Relaxed structures from a DFT study of these cases:
- a Ge dangling bond (backed by two Ge and one O) with added F near the interface of HfO2 on Ge(001)
- a Ge dangling bond (backed by two Ge and one O) near the interface of HfO2 on Ge(001)

They can include metastable forms and reference structures, such as a clean host or a free molecule. Learned potentials proposed many of the starting structures, and made any amorphous part.

A periodic cell (FGe88H4Hf37O86, charge -1), relaxed in HSE06:
216
Lattice="11.3521 0 0 0 11.3521 0 -0.0988 -0.4446 27.7928" pbc="T T T"
Ge 11.075 8.825 0.436
Ge 0.403 2.477 0.491
Ge 8.175 5.536 0.518
Ge 5.884 7.963 0.488
Ge 2.693 0.068 0.589
Ge 8.772 0.001 0.659
Ge 5.131 3.265 0.667
Ge 3.326 5.036 0.682
Ge 9.833 7.047 1.678
Ge 7.097 9.809 1.69
Ge 4.228 1.39 1.925
Ge 1.324 9.912 1.946
Ge 1.495 4.103 1.976
Ge 6.967 4.11 2.044
Ge 4.225 6.926 1.956
Ge 10.102 1.436 2.051
Ge 11.302 5.624 3.164
Ge 8.491 8.436 3.248
Ge 5.686 11.227 3.167
Ge 2.803 8.45 3.275
Ge 8.498 2.736 3.379
Ge 2.814 2.68 3.469
Ge 5.664 5.617 3.453
Ge 0.024 11.28 3.478
Ge 7.054 1.229 4.739
Ge 9.921 4.237 4.703
Ge 1.378 6.994 4.651
Ge 4.275 9.881 4.713
Ge 4.236 4.167 4.809
Ge 7.104 7.054 4.777
Ge 9.902 9.816 4.753
Ge 1.408 1.326 4.907
F 5.662 -0.086 6.016
Ge 5.692 2.746 6.148
Ge 2.778 5.598 6.131
Ge -0.017 8.383 6.125
Ge 11.317 2.814 6.188
Ge 8.529 5.637 6.172
Ge 5.653 8.434 6.166
Ge 2.843 11.235 6.219
Ge 8.519 11.246 6.164
Ge 4.296 1.326 7.593
Ge 9.908 1.341 7.576
Ge 1.414 4.204 7.605
Ge 7.091 4.184 7.553
Ge 4.206 7.003 7.551
Ge 9.939 7.025 7.619
Ge 1.383 9.802 7.564
Ge 7.084 9.862 7.584
Ge -0.023 -0.109 8.968
Ge 5.694 -0.092 9.029
Ge 2.856 2.765 8.984
Ge 8.502 2.78 8.993
Ge 0 5.603 9.022
Ge 5.632 5.582 8.957
Ge 2.793 8.402 8.999
Ge 8.526 8.477 9.013
Ge 1.405 1.323 10.335
Ge 7.071 7.014 10.327
Ge 7.108 1.349 10.423
Ge 4.227 4.205 10.447
Ge 9.963 4.16 10.425
Ge 4.228 9.829 10.38
Ge 1.368 7.029 10.48
Ge 9.951 9.87 10.491
Ge 8.53 5.666 11.732
Ge 2.796 -0.089 11.75
Ge 0.026 2.671 11.817
Ge 5.673 2.755 11.816
Ge 5.628 8.374 11.756
Ge 8.581 0.022 11.881
Ge 2.743 5.57 11.885
Ge 0.004 8.461 11.974
Ge 7.279 4.089 13.106
Ge 7.049 9.905 13.063
Ge 4.156 1.361 13.165
Ge 4.199 6.974 13.239
Ge 1.321 4.13 13.303
Ge 9.89 6.996 13.34
Ge 1.479 9.924 13.342
Ge 10.041 1.338 13.423
Ge 5.911 5.636 14.294
Ge 5.503 -0.184 14.428
Ge 10.8 5.082 14.525
Ge 8.189 8.36 14.536
Ge 9.096 3.287 14.58
Ge 3.184 8.73 14.628
Ge 2.613 2.531 14.682
O 6.776 7.212 14.695
Ge 0.262 0.074 14.909
O 4.375 10.001 15.223
O 1.473 1.332 15.521
H 6.318 0.473 15.56
O 5.87 5.188 16.004
H 11.245 5.333 15.953
O 3.51 2.835 16.129
O 2.596 8.442 16.229
O 7.99 8.806 16.244
O 8.649 3.021 16.272
O 10.892 10.767 16.337
O 3.003 5.618 16.366
O 8.463 5.933 16.675
Hf 6.577 7.107 16.845
O 0.023 7.885 17.004
O 4.965 8.07 17.174
O 4.314 0.536 17.337
Hf 1.824 6.888 17.424
O 8.081 0.488 17.509
O 5.759 3.017 17.507
Hf 7.467 4.173 17.461
Hf 4.014 9.804 17.541
O 2.074 10.64 17.523
Hf 3.962 4.381 17.555
Hf 2.408 1.298 17.713
O 0.249 5.624 17.918
Hf 6.197 1.093 17.962
Hf 0.244 9.688 18.035
O 2.189 3.317 18.119
Hf 9.822 6.692 18.172
Hf 8.164 9.808 18.157
O 6.094 10.282 18.19
O 5.822 5.616 18.352
Hf 9.717 1.535 18.541
O 7.576 7.707 18.522
O 0.477 1.205 18.575
O 9.841 8.603 18.766
O 2.786 5.659 18.897
O 1.853 8.309 18.889
O 9.844 10.88 18.889
O 8.018 2.71 18.967
O 10.437 3.467 18.972
O 8.301 5.25 18.961
Hf 0.886 4.256 19.292
O 3.94 9.87 19.558
O 2.868 1.121 19.753
O 5.73 0.967 19.857
O 4.235 3.758 19.875
Hf 6.76 6.439 19.921
O 0.627 10.216 20.035
O 7.723 10.181 20.131
O 10.221 6.132 20.173
Hf 9.047 4.033 20.463
O 5.951 8.162 20.515
O 10.047 1.379 20.617
Hf 5.719 10.239 20.564
Hf 0.985 0.846 20.655
Hf 2.411 9.101 20.738
O 1.232 2.868 20.829
Hf 4.415 2.085 20.902
Hf 3.389 5.433 20.851
O 1.233 5.435 21.007
Hf 9.526 10.435 20.999
O 7.829 5.444 21.324
O 3.337 7.357 21.335
O 5.353 5.784 21.467
O 10.44 3.924 21.919
Hf 10.976 6.747 21.932
O 9.533 8.6 21.903
O 8.049 3.034 22.042
O 4.175 9.558 22.021
O 2.017 10.839 21.985
O 0.89 8.324 22.115
O 5.424 0.327 22.22
O 10.919 -0.121 22.348
O 8.363 0.169 22.376
Hf 5.155 7.768 22.398
O 3.208 1.75 22.477
O 5.334 3.144 22.508
O 3.032 4.39 22.53
Hf 1.006 3.896 22.624
O 6.748 9.229 22.727
Hf 9.66 1.872 22.756
Hf 6.759 4.51 22.758
Hf 3.645 -0.121 23.293
O 0.34 2.071 23.405
O 9.537 6.448 23.353
O 6.759 6.717 23.36
Hf 0.608 9.879 23.435
O 0.648 5.731 23.511
Hf 8.381 8.208 23.64
Hf 6.79 -0.198 23.746
Hf 3.847 3.216 23.976
O 4.6 7.501 24.323
O 2.446 9.856 24.282
O 9.513 3.403 24.424
O 10.344 9.062 24.424
O 9.349 0.976 24.627
O 5.001 10.443 24.617
O 1.864 3.698 24.665
O 7.361 4.594 24.704
O 6.774 1.605 24.772
O 4.865 4.739 24.781
O 3.103 1.406 24.912
O 7.992 9.898 24.88
O 0.317 -0.154 25.124
Hf 9.342 5.385 25.062
Hf 1.127 1.721 25.245
Hf 6.076 6.314 25.281
Hf 1.441 5.729 25.447
O 8.119 7.023 25.45
Hf 3.667 8.866 25.565
Hf 9.742 10.616 25.589
Hf 8.307 2.389 25.677
O 2.183 7.521 25.687
O 10.984 5.735 26.137
O 5.229 7.816 26.649
O 11.168 2.454 26.656
O 8.616 4.127 26.935
O 2.557 4.956 26.934
H 0.289 8.004 26.915
O 8.531 0.571 26.988
H 5.496 2.43 27.041
O 3.365 9.966 27.217
O 1.557 0.888 27.578
O 6.706 6.069 27.595
O 9.874 9.762 27.578

A periodic cell (FGe88H4Hf37O86, net moment 1 μB), relaxed in HSE06:
216
Lattice="11.3521 0 0 0 11.3521 0 -0.0988 -0.4446 27.7928" pbc="T T T"
Ge 0.323 2.371 0.474
Ge 8.124 5.478 0.533
Ge 5.844 7.914 0.485
Ge 11.092 8.691 0.469
Ge 5.097 3.166 0.629
Ge 3.271 4.91 0.588
Ge 2.624 11.339 0.631
Ge 8.809 11.187 0.691
Ge 9.805 6.96 1.69
Ge 7.067 9.734 1.712
Ge 4.187 1.323 1.922
Ge 1.442 4.03 1.921
Ge 4.176 6.801 1.87
Ge 6.903 4.043 2.035
Ge 1.279 9.837 1.991
Ge 10.068 1.34 2.072
Ge 11.277 5.539 3.147
Ge 2.745 8.286 3.188
Ge 8.468 8.372 3.242
Ge 5.654 11.182 3.181
Ge 8.474 2.698 3.348
Ge 2.788 2.646 3.429
Ge 5.62 5.574 3.439
Ge 0.001 11.227 3.523
Ge 4.226 9.689 4.553
Ge 7.061 1.214 4.689
Ge 9.897 4.189 4.707
Ge 1.333 6.915 4.652
Ge 4.196 4.122 4.787
Ge 7.072 7.028 4.77
Ge 9.845 9.767 4.754
Ge 1.393 1.338 4.892
Ge 2.605 10.892 5.936
Ge 5.719 2.738 6.09
Ge 2.772 5.569 6.128
Ge 11.252 8.296 6.104
Ge 11.296 2.788 6.208
Ge 8.508 5.613 6.162
Ge 5.632 8.444 6.158
Ge 8.47 11.223 6.155
F 3.834 0.169 7.139
Ge 7.091 4.172 7.528
Ge 4.196 6.995 7.535
Ge 1.277 9.677 7.55
Ge 9.869 1.325 7.569
Ge 1.386 4.216 7.603
Ge 9.896 6.986 7.618
Ge 7.07 9.857 7.596
Ge 4.799 1.834 8.116
Ge -0.032 -0.117 8.93
Ge 5.634 5.577 8.934
Ge 2.808 2.841 9.04
Ge 8.504 2.793 8.987
Ge 0.003 5.628 9.028
Ge 2.805 8.404 8.976
Ge 8.519 8.472 9.007
Ge 5.846 -0.088 9.159
Ge 1.401 1.307 10.313
Ge 7.054 7.026 10.323
Ge 4.249 9.839 10.348
Ge 9.964 4.183 10.408
Ge 7.237 1.372 10.52
Ge 4.229 4.261 10.475
Ge 1.391 7.059 10.484
Ge 9.963 9.884 10.489
Ge 2.839 -0.073 11.702
Ge 8.538 5.696 11.72
Ge 0.036 2.701 11.776
Ge 5.701 2.784 11.793
Ge 5.631 8.403 11.765
Ge 2.761 5.637 11.918
Ge 8.684 0.041 11.961
Ge 0.036 8.5 11.967
Ge 4.178 1.386 13.107
Ge 7.279 4.131 13.102
Ge 7.065 9.95 13.068
Ge 1.33 4.152 13.258
Ge 4.2 7.043 13.289
Ge 9.915 7.033 13.313
Ge 1.539 9.982 13.313
Ge 10.134 1.403 13.458
Ge 5.919 5.688 14.294
Ge 5.523 -0.112 14.427
Ge 10.825 5.118 14.488
Ge 8.228 8.405 14.517
Ge 2.704 2.621 14.611
Ge 9.112 3.34 14.562
O 6.818 7.258 14.698
Ge 3.214 8.818 14.671
Ge 0.446 0.21 14.885
O 4.384 10.109 15.259
H 6.315 0.579 15.548
O 1.662 1.426 15.564
O 3.843 3.257 15.716
H 11.281 5.386 15.909
O 5.896 5.276 16.018
O 8.655 3.093 16.246
O 8.085 8.874 16.234
O 3.043 5.814 16.27
O 2.585 8.554 16.259
O 11.075 10.816 16.26
O 8.502 6.007 16.665
Hf 6.639 7.176 16.841
O -0.012 7.955 17.039
O 5.043 8.187 17.148
Hf 4.051 4.505 17.345
Hf 7.502 4.238 17.445
Hf 1.859 6.955 17.416
O 8.086 0.602 17.545
O 4.343 0.679 17.458
O 5.791 3.111 17.522
Hf 4.116 9.899 17.608
O 2.145 10.673 17.608
O 2.335 3.324 17.9
O 0.297 5.668 17.869
Hf 2.41 1.278 17.98
Hf 0.319 9.762 17.966
Hf 6.238 1.231 18.096
Hf 8.148 9.918 18.11
Hf 9.87 6.758 18.166
O 6.166 10.397 18.178
O 5.849 5.722 18.337
O 7.659 7.801 18.512
Hf 9.724 1.598 18.613
O 0.483 1.305 18.672
O 9.932 10.896 18.675
O 2.853 5.647 18.805
O 10.464 3.544 18.909
O 8.31 5.319 18.941
O 1.917 8.367 18.883
O 8.016 2.78 18.966
O 9.971 8.627 19.017
Hf 0.994 4.234 19.142
O 4.063 9.917 19.625
O 2.833 1.091 19.94
Hf 6.797 6.524 19.915
O 5.796 0.98 19.997
O 4.226 3.705 19.992
O 0.609 10.291 20.018
O 10.247 6.139 20.081
O 7.9 10.23 20.153
Hf 9.131 4.164 20.428
O 6 8.229 20.549
O 10.024 1.501 20.655
O 1.192 2.917 20.743
Hf 2.449 9.142 20.72
Hf 9.837 9.917 20.692
Hf 3.407 5.423 20.8
Hf 5.857 10.292 20.752
Hf 0.865 0.912 20.878
O 1.307 5.405 20.875
Hf 4.422 2.066 21.043
O 7.871 5.547 21.306
O 3.341 7.382 21.269
O 5.37 5.809 21.426
O 9.408 8.334 21.848
O 10.478 4.382 21.922
Hf 10.886 6.617 21.93
O 8.095 3.143 21.978
O 0.779 8.305 21.955
O 4.131 9.584 22.063
O 1.908 10.841 22.075
O 10.709 10.965 22.24
O 5.309 0.359 22.374
Hf 5.095 7.789 22.389
O 3.119 1.781 22.54
Hf 0.989 3.939 22.513
O 8.045 0.361 22.574
O 3.026 4.452 22.559
Hf 9.409 1.712 22.7
O 5.311 3.156 22.657
Hf 6.762 4.553 22.688
O 6.672 9.301 22.735
O 0.27 1.94 23.044
O 6.696 6.759 23.341
Hf 3.532 -0.132 23.384
O 9.504 6.403 23.442
Hf 0.565 9.74 23.388
O 0.76 5.821 23.456
Hf 8.319 8.152 23.654
Hf 6.679 -0.2 23.931
Hf 3.722 3.259 24.029
O 2.41 9.663 24.226
O 4.532 7.479 24.311
O 9.47 3.349 24.432
O 10.3 8.937 24.387
O 1.637 3.627 24.558
O 7.246 4.66 24.619
O 9.594 0.907 24.676
O 4.864 10.456 24.742
O 2.84 1.361 24.918
O 7.99 9.867 24.898
O 6.943 1.515 25.038
Hf 0.854 1.668 25.019
O 4.687 4.735 24.957
O 0.36 -0.314 25.068
Hf 9.222 5.337 25.09
Hf 5.988 6.288 25.263
Hf 1.366 5.679 25.41
O 8.032 7.015 25.469
Hf 3.589 8.797 25.603
Hf 9.78 10.475 25.593
Hf 8.558 2.232 25.835
O 2.146 7.427 25.821
O 10.915 5.672 26.099
O 10.987 2.27 26.636
O 5.202 7.789 26.651
O 8.559 4.078 26.938
O 2.434 4.721 26.854
O 8.636 0.404 27.028
H 5.498 2.299 27.032
H 0.386 7.873 26.991
O 3.288 9.887 27.262
O 6.673 6.024 27.621
O 9.891 9.599 27.597
O 1.434 0.749 27.653
